Relaxed structures: R-3c Al2O3(0001) on R-3m Ge4As2Te7(0001)

3 cells of Al2O3(0001) on 4 of Ge4As2Te7(0001), with [1-100] along [1-210]; the film is strained by +0.7% and +0.7% in the plane and −0.2% along its normal. The learned potential PET-MAD placed the film on the substrate, for up to three pairs of terminations. DFT then relaxed up to 6 Å on each side of the interface, with the rest of the substrate held and the rest of the film rigid, and the same atoms of each slab alone.

The interface (48 Al, 8 As, 16 Ge, 72 O and 28 Te atoms), relaxed in r2SCAN+rVV10:
172
Lattice="8.2846 0 0 -4.1423 7.1746 0 0 0 53.76" pbc="T T F"
Te 0.001 0.001 7.405
Te 4.144 0.001 7.405
Te -2.07 3.588 7.405
Te 2.073 3.588 7.405
As 0.001 2.392 8.942
As 4.143 2.392 8.942
As -2.07 5.979 8.942
As 2.072 5.979 8.942
Te 2.075 1.198 10.777
Te 6.218 1.198 10.777
Te 0.004 4.785 10.777
Te 4.147 4.785 10.777
Ge 0 0 12.442
Ge 4.142 0 12.442
Ge -2.071 3.587 12.442
Ge 2.071 3.587 12.442
Te 0 2.392 14.238
Te 4.142 2.392 14.238
Te -2.071 5.979 14.238
Te 2.071 5.979 14.238
Ge 2.071 1.196 15.95
Ge 6.213 1.196 15.95
Ge 0 4.783 15.95
Ge 4.142 4.783 15.95
Te 0 0 17.711
Te 4.142 0 17.711
Te -2.071 3.587 17.711
Te 2.071 3.587 17.711
Ge 0 2.392 19.471
Ge 4.142 2.392 19.471
Ge -2.071 5.979 19.471
Ge 2.071 5.979 19.471
Te 2.071 1.196 21.184
Te 6.213 1.196 21.184
Te 0 4.783 21.184
Te 4.142 4.783 21.184
Ge 0 0 22.98
Ge 4.142 0 22.98
Ge -2.071 3.587 22.98
Ge 2.071 3.587 22.98
Te 0.032 2.361 24.625
Te 4.194 2.39 24.657
Te 2.079 5.913 24.682
Te -2.057 6.001 24.677
As 2.011 0.932 26.473
As 5.961 1.368 26.453
As 0.245 4.916 26.493
As 4.142 4.782 26.793
Te 0.03 7.16 28.035
Te 6.093 3.45 28.145
Te 2.064 3.736 28.148
Te -3.973 7.118 28.146
Al 5.491 2.407 30.825
Al 1.376 4.764 30.832
Al -2.807 7.147 30.822
O 5.458 0.718 31.076
O 2.814 0.788 31.075
O -0.082 0.872 31.133
O 1.304 3.087 31.131
O -1.306 3.183 31.133
O 4.037 3.257 31.093
O -2.818 5.463 31.093
O -0.072 5.638 31.073
O 2.84 5.598 31.09
Al 2.729 2.369 31.981
Al -1.398 4.775 31.983
Al 2.726 7.173 31.982
Al 4.114 4.774 32.249
Al -0.028 7.164 32.227
Al -0.029 2.38 32.273
O 1.453 1.639 33.249
O 4.017 1.634 33.226
O 2.734 3.866 33.238
O -0.125 4.036 33.248
O 5.587 4.033 33.242
O -1.404 6.258 33.227
O 1.444 6.427 33.228
O 4.017 6.422 33.24
O 6.873 1.468 33.25
Al 5.491 2.381 34.1
Al 1.354 4.776 34.1
Al -2.788 7.161 34.1
Al 2.73 2.381 34.574
Al -1.409 4.77 34.575
Al 2.735 7.166 34.575
O 0.083 0.721 35.408
O 2.619 0.723 35.409
O 5.494 0.917 35.408
O -1.523 3.114 35.409
O 4.225 3.112 35.408
O 1.352 3.308 35.408
O 0.083 5.504 35.408
O 2.619 5.506 35.409
O -2.79 5.7 35.408
Al -0.029 2.381 36.24
Al 4.113 4.772 36.24
Al -0.029 7.164 36.24
Al 5.494 2.381 36.73
Al 1.352 4.772 36.73
Al -2.791 7.164 36.73
O 4.112 1.454 37.562
O 1.24 1.649 37.561
O 6.987 1.647 37.561
O -0.03 3.845 37.562
O 2.845 4.039 37.561
O 5.382 4.041 37.561
O 4.112 6.237 37.562
O -1.297 6.431 37.561
O 1.24 6.433 37.561
Al 2.732 2.381 38.394
Al -1.41 4.772 38.394
Al 2.732 7.164 38.394
Al -0.029 2.381 38.882
Al 4.113 4.772 38.882
Al -0.029 7.164 38.882
O -0.142 0.723 39.716
O 5.606 0.721 39.715
O 2.733 0.917 39.715
O 1.464 3.112 39.715
O 4 3.114 39.716
O -1.409 3.308 39.715
O -2.679 5.504 39.715
O -0.142 5.506 39.716
O 2.733 5.7 39.715
Al 5.494 2.381 40.547
Al 1.352 4.772 40.547
Al -2.791 7.164 40.547
Al 2.732 2.381 41.037
Al -1.41 4.772 41.037
Al 2.732 7.164 41.037
O 1.351 1.454 41.869
O 4.226 1.647 41.868
O 6.763 1.649 41.868
O 5.493 3.845 41.869
O 0.084 4.039 41.868
O 2.621 4.041 41.868
O 1.351 6.237 41.869
O -1.521 6.433 41.868
O 4.226 6.431 41.868
Al -0.029 2.38 42.708
Al 4.113 4.772 42.708
Al -0.029 7.163 42.708
Al 5.494 2.38 43.167
Al 1.352 4.772 43.167
Al -2.79 7.163 43.167
O 2.824 0.729 44.041
O 5.4 0.736 44.041
O -0.024 0.893 44.041
O -1.318 3.12 44.041
O 1.258 3.128 44.041
O 4.118 3.285 44.041
O -2.885 5.519 44.041
O 2.824 5.512 44.041
O -0.024 5.676 44.041
Al 2.733 2.381 45.038
Al -1.409 4.772 45.038
Al 2.733 7.164 45.038
Al -0.028 2.381 45.308
Al 4.114 4.773 45.308
Al -0.028 7.164 45.308
O 6.932 1.504 46.176
O 4.015 1.574 46.177
O 1.393 1.675 46.176
O 2.79 3.896 46.176
O -0.128 3.966 46.177
O 5.535 4.067 46.176
O -1.352 6.288 46.176
O 4.015 6.358 46.177
O 1.393 6.458 46.176
Al 5.494 2.382 46.355
Al 1.352 4.774 46.355
Al -2.79 7.165 46.355

The strained slab of R-3c Al2O3(0001) alone (48 Al and 72 O atoms), relaxed in r2SCAN+rVV10:
120
Lattice="8.2846 0 0 -4.1423 7.1746 0 0 0 28.8" pbc="T T F"
Al 5.48 2.38 6.726
Al 1.338 4.772 6.726
Al -2.804 7.163 6.726
O 5.44 0.694 6.859
O 2.819 0.797 6.859
O -0.103 0.866 6.859
O 1.298 3.085 6.859
O -1.324 3.189 6.858
O 4.039 3.258 6.859
O -2.844 5.477 6.859
O -0.103 5.649 6.858
O 2.819 5.58 6.858
Al 2.719 2.38 7.724
Al -1.423 4.771 7.724
Al 2.719 7.163 7.724
Al -0.043 2.38 7.993
Al 4.1 4.771 7.993
Al -0.043 7.163 7.993
O 6.857 1.475 8.996
O 1.434 1.633 8.997
O 4.008 1.64 8.996
O 2.715 3.866 8.996
O -0.134 4.032 8.996
O 5.576 4.025 8.996
O -1.428 6.258 8.996
O 1.433 6.416 8.997
O 4.008 6.423 8.996
Al 5.48 2.38 9.873
Al 1.338 4.771 9.873
Al -2.804 7.163 9.873
Al 2.719 2.38 10.326
Al -1.424 4.771 10.326
Al 2.719 7.163 10.326
O 0.069 0.72 11.17
O 2.606 0.721 11.171
O 5.481 0.915 11.17
O -1.537 3.113 11.171
O 4.212 3.111 11.17
O 1.339 3.307 11.17
O 0.069 5.503 11.17
O 2.606 5.504 11.171
O -2.804 5.699 11.17
Al -0.043 2.38 12.002
Al 4.1 4.771 12.002
Al -0.043 7.163 12.002
Al 5.481 2.379 12.492
Al 1.338 4.771 12.492
Al -2.804 7.162 12.492
O 4.099 1.453 13.323
O 1.226 1.648 13.323
O 6.974 1.646 13.323
O -0.044 3.844 13.323
O 2.832 4.038 13.323
O 5.369 4.04 13.323
O 4.099 6.236 13.323
O -1.311 6.429 13.323
O 1.226 6.431 13.323
Al 2.719 2.379 14.156
Al -1.423 4.771 14.156
Al 2.719 7.162 14.156
Al -0.043 2.379 14.644
Al 4.1 4.771 14.644
Al -0.043 7.162 14.644
O -0.156 0.721 15.477
O 5.592 0.72 15.476
O 2.719 0.915 15.476
O 1.45 3.111 15.476
O 3.986 3.113 15.477
O -1.423 3.307 15.476
O -2.692 5.503 15.476
O -0.156 5.504 15.477
O 2.719 5.699 15.476
Al 5.48 2.38 16.308
Al 1.338 4.771 16.308
Al -2.804 7.163 16.308
Al 2.719 2.379 16.798
Al -1.423 4.771 16.798
Al 2.719 7.162 16.798
O 1.337 1.453 17.63
O 4.212 1.646 17.629
O 6.75 1.648 17.629
O 5.48 3.844 17.63
O 0.07 4.038 17.629
O 2.607 4.04 17.629
O 1.337 6.236 17.63
O -1.535 6.431 17.629
O 4.212 6.429 17.629
Al -0.043 2.379 18.469
Al 4.1 4.771 18.469
Al -0.043 7.162 18.469
Al 5.481 2.379 18.929
Al 1.338 4.771 18.929
Al -2.804 7.162 18.929
O 2.81 0.728 19.802
O 5.386 0.735 19.802
O -0.038 0.892 19.802
O -1.332 3.119 19.802
O 1.244 3.126 19.802
O 4.104 3.284 19.802
O -2.898 5.518 19.802
O 2.81 5.511 19.802
O -0.038 5.675 19.802
Al 2.72 2.38 20.8
Al -1.423 4.771 20.8
Al 2.72 7.163 20.8
Al -0.042 2.38 21.069
Al 4.1 4.771 21.069
Al -0.042 7.163 21.069
O 6.919 1.503 21.937
O 4.001 1.573 21.939
O 1.379 1.674 21.938
O 2.776 3.895 21.937
O -0.141 3.965 21.939
O 5.521 4.065 21.938
O -1.366 6.286 21.937
O 4.001 6.356 21.939
O 1.379 6.457 21.938
Al 5.481 2.381 22.116
Al 1.338 4.772 22.116
Al -2.804 7.164 22.116
